Relaxed surfaces of Li5BiSn5MgO16 (C2221)

Miller indices refer to the conventional cell with roughly a = 12.4 Å, b = 12.4 Å, c = 8.7 Å. A slab's termination, or an adsorbate's site, needn't be the most stable one. Unless it was free, the lattice is the bulk crystal's, which may come from another functional.

A (110) slab (2 Bi, 10 Li, 2 Mg, 32 O and 10 Sn atoms), relaxed in r2SCAN with the first 26 atoms held:
56
Lattice="8.7258 0 0 0 8.7432 0 0 0 23.2856" pbc="T T F"
O 8.622 1.159 9.145
O 6.702 3.159 9.087
O 4.314 5.56 9.112
O 2.268 7.521 9.141
Sn 6.544 1.042 9.154
Sn 0.108 3.187 9.219
Mg 4.363 7.666 9.223
O 4.467 1.035 9.271
O 2.117 3.402 9.252
Sn 2.284 5.44 9.297
O 0.138 5.329 9.351
O 6.458 7.751 9.367
Li 5.51 4.396 10.234
Li 1.101 0.005 10.317
O 6.387 1.009 11.271
Sn 4.255 1.141 11.298
Li 2.181 3.232 11.309
O 0.025 3.324 11.299
O 2.084 5.467 11.342
O 4.412 7.811 11.327
O 4.338 3.224 11.402
Sn 6.442 7.628 11.45
O 2.246 1.178 11.512
Bi 0 5.379 11.547
O 6.642 5.583 11.456
O 8.588 7.575 11.562
Li 4.571 0.65 6.652
O 4.553 3.476 6.798
O 0.179 7.857 6.845
O 2.325 0.936 6.907
O 6.462 5.351 6.866
O 4.231 7.521 6.998
Mg 0.244 1.079 7.052
O 6.444 1.274 7.086
O 8.574 3.084 7.122
Sn 6.567 3.332 7.052
Sn 4.461 5.487 7.086
O 2.39 5.616 7.141
Sn 2.107 7.717 7.132
Li 7.701 6.682 7.801
Li 3.167 2.297 8.029
Li 3.273 6.76 12.547
Li 7.523 2.271 12.743
O 4.19 1.297 13.418
Sn 2.075 1.2 13.52
Bi 4.45 3.482 13.453
O 6.721 7.561 13.507
O 0.265 5.728 13.6
Sn 8.703 7.796 13.603
O 0.069 1.075 13.713
O 6.39 3.606 13.809
O 4.029 5.43 13.776
Li 6.144 5.698 13.766
O 2.357 3.165 13.903
O 1.984 7.958 13.9
Li 2.037 5.076 14.124

A (110) slab (2 Bi, 10 Li, 2 Mg, 32 O and 10 Sn atoms), relaxed in r2SCAN with the first 15 atoms held:
56
Lattice="8.7258 0 0 0 8.7432 0 0 0 23.2856" pbc="T T F"
Li 2.037 5.076 6.656
O 2.357 3.165 6.878
O 1.984 7.958 6.88
O 6.39 3.606 6.972
O 4.029 5.43 7.005
Li 6.144 5.698 7.015
O 0.069 1.075 7.068
O 0.265 5.728 7.181
Sn 8.703 7.796 7.178
Sn 2.075 1.2 7.26
Bi 4.45 3.482 7.328
O 6.721 7.561 7.274
O 4.19 1.297 7.362
Li 7.523 2.271 8.038
Li 3.273 6.76 8.233
Bi 8.689 5.351 9.198
O 2.23 1.184 9.288
O 6.616 5.577 9.291
Sn 6.461 7.63 9.308
O 8.605 7.572 9.266
O 4.284 3.202 9.381
O 0.009 3.305 9.437
O 2.058 5.398 9.389
O 4.429 7.802 9.41
O 6.386 0.996 9.483
Sn 4.257 1.134 9.481
Li 2.213 3.198 9.565
Li 1.09 0.007 10.457
Li 5.475 4.378 10.454
O 0.113 5.32 11.401
Sn 2.245 5.439 11.431
O 6.451 7.733 11.403
O 4.474 0.994 11.523
Sn 0.065 3.202 11.545
O 2.075 3.404 11.531
O 2.279 7.5 11.513
Mg 4.357 7.629 11.489
Sn 6.561 1.01 11.606
O 8.615 1.168 11.62
O 6.659 3.16 11.577
O 4.299 5.543 11.569
Li 3.135 2.324 12.739
Li 7.675 6.672 12.903
Sn 2.086 7.736 13.537
O 8.521 3.101 13.619
Sn 6.514 3.34 13.636
Sn 4.43 5.491 13.604
O 2.361 5.633 13.565
Mg 0.212 1.091 13.705
O 6.44 1.284 13.659
O 4.205 7.522 13.687
O 2.289 0.945 13.815
O 6.424 5.353 13.84
O 0.16 7.859 13.839
O 4.507 3.48 13.898
Li 4.56 0.643 14.008

A (110) slab with H added as an adsorbate (2 Bi, 1 H, 10 Li, 2 Mg, 32 O and 10 Sn atoms, net moment 1 μB), relaxed in r2SCAN with the first 15 atoms held:
57
Lattice="8.7258 0 0 0 8.7432 0 0 0 23.2856" pbc="T T F"
Li 4.571 0.65 6.656
O 4.553 3.476 6.803
O 2.325 0.936 6.912
O 6.462 5.351 6.871
O 0.179 7.857 6.85
O 4.231 7.521 7.003
Mg 0.244 1.079 7.057
O 6.444 1.274 7.091
O 8.574 3.084 7.127
Sn 6.567 3.332 7.057
Sn 4.461 5.487 7.09
O 2.39 5.616 7.146
Sn 2.107 7.717 7.136
Li 7.701 6.682 7.806
Li 3.167 2.297 8.033
Sn 6.569 1.032 9.126
O 8.632 1.159 9.113
O 6.694 3.167 9.134
O 4.322 5.547 9.137
O 4.489 1.025 9.235
Sn 0.112 3.194 9.184
O 2.124 3.413 9.211
O 2.294 7.5 9.172
Mg 4.366 7.648 9.213
O 0.141 5.308 9.332
Sn 2.27 5.449 9.296
O 6.461 7.748 9.294
Li 1.122 8.736 10.225
Li 5.462 4.354 10.321
O 6.42 0.987 11.243
Li 2.303 3.252 11.207
Sn 4.28 1.139 11.282
O 0.051 3.28 11.269
O 4.448 7.798 11.292
O 2.239 1.201 11.366
O 2.067 5.4 11.355
O 6.621 5.567 11.42
O 8.618 7.539 11.416
Sn 6.478 7.621 11.376
O 4.375 3.181 11.537
Bi 8.691 5.319 11.537
Li 7.604 2.163 12.422
Li 3.303 6.794 12.513
Sn 2.007 1.208 13.375
O 4.113 1.152 13.385
O 6.731 7.554 13.418
O 6.71 3.627 13.546
Li 6.078 5.737 13.514
Sn 8.706 7.775 13.491
O 0.007 1.052 13.592
Bi 4.438 3.38 13.638
O 0.242 5.717 13.568
O 4.117 5.416 13.686
O 2.244 3.139 13.809
O 1.961 7.959 13.776
Li 2.048 5.041 13.897
H 7.136 3.403 14.384

A (110) slab with H added as an adsorbate (2 Bi, 1 H, 10 Li, 2 Mg, 32 O and 10 Sn atoms, net moment 1 μB), relaxed in r2SCAN with the first 15 atoms held:
57
Lattice="8.7258 0 0 0 8.7432 0 0 0 23.2856" pbc="T T F"
Li 4.571 0.65 6.656
O 4.553 3.476 6.803
O 2.325 0.936 6.912
O 6.462 5.351 6.871
O 0.179 7.857 6.85
O 4.231 7.521 7.003
Mg 0.244 1.079 7.057
O 6.444 1.274 7.091
O 8.574 3.084 7.127
Sn 6.567 3.332 7.057
Sn 4.461 5.487 7.09
O 2.39 5.616 7.146
Sn 2.107 7.717 7.136
Li 7.701 6.682 7.806
Li 3.167 2.297 8.033
Sn 6.557 1.028 9.143
O 8.621 1.156 9.114
O 6.689 3.167 9.136
O 4.321 5.548 9.134
O 4.475 1.045 9.236
Sn 0.101 3.184 9.19
O 2.112 3.413 9.217
O 2.284 7.499 9.168
Mg 4.351 7.661 9.219
O 0.139 5.321 9.268
Sn 2.277 5.442 9.267
O 6.432 7.751 9.327
Li 1.102 0.016 10.222
Li 5.45 4.352 10.344
Li 2.287 3.275 11.227
O 6.383 0.991 11.268
Sn 4.253 1.176 11.284
O 0.027 3.337 11.271
O 2.049 5.447 11.32
O 4.388 7.816 11.292
O 2.21 1.221 11.361
Bi 8.686 5.389 11.433
O 6.621 5.577 11.405
Sn 6.399 7.619 11.427
O 8.574 7.584 11.405
O 4.309 3.228 11.553
Li 3.119 6.839 12.417
Li 7.537 2.265 12.589
Sn 2.011 1.22 13.375
O 4.097 1.167 13.371
O 0.112 5.72 13.511
O 6.71 7.507 13.462
Sn 8.675 7.822 13.476
O 0.008 1.081 13.588
Li 6.826 5.48 13.618
Bi 4.499 3.37 13.671
O 6.553 3.628 13.667
O 2.252 3.142 13.842
O 3.717 5.549 13.751
O 1.925 7.96 13.76
Li 1.841 4.966 13.954
H 4.159 6.116 14.394

A (110) slab (2 Bi, 10 Li, 2 Mg, 32 O and 10 Sn atoms), relaxed in r2SCAN with the first 15 atoms held:
56
Lattice="8.7258 0 0 0 8.7432 0 0 0 23.2856" pbc="T T F"
Li 4.571 0.65 6.656
O 4.553 3.476 6.803
O 2.325 0.936 6.912
O 6.462 5.351 6.871
O 0.179 7.857 6.85
O 4.231 7.521 7.003
Mg 0.244 1.079 7.057
O 6.444 1.274 7.091
O 8.574 3.084 7.127
Sn 6.567 3.332 7.057
Sn 4.461 5.487 7.09
O 2.39 5.616 7.146
Sn 2.107 7.717 7.136
Li 7.701 6.682 7.806
Li 3.167 2.297 8.033
Sn 6.574 1.019 9.129
O 8.632 1.165 9.119
O 6.685 3.166 9.133
O 4.321 5.547 9.131
O 4.487 1.002 9.206
Sn 0.085 3.202 9.198
O 2.096 3.409 9.19
O 2.296 7.499 9.173
Mg 4.374 7.634 9.218
O 0.135 5.316 9.332
Sn 2.266 5.445 9.283
O 6.465 7.74 9.324
Li 1.115 0 10.241
Li 5.495 4.385 10.26
Li 2.264 3.214 11.117
O 6.403 0.999 11.247
Sn 4.277 1.137 11.24
O 4.292 3.211 11.343
O 0.033 3.304 11.303
O 2.082 5.398 11.335
O 4.443 7.803 11.31
O 2.245 1.214 11.399
O 6.639 5.575 11.439
Sn 6.476 7.627 11.42
O 8.63 7.566 11.429
Bi 8.713 5.349 11.542
Li 3.285 6.773 12.515
Li 7.523 2.259 12.687
O 4.192 1.301 13.344
Sn 2.08 1.234 13.417
Bi 4.445 3.484 13.401
O 6.776 7.565 13.452
Sn 0.027 7.811 13.5
O 0.084 1.084 13.632
O 0.28 5.748 13.573
O 6.391 3.595 13.734
O 4.046 5.434 13.727
Li 6.161 5.693 13.711
O 2.023 7.984 13.78
O 2.383 3.161 13.93
Li 2.055 5.073 14.072
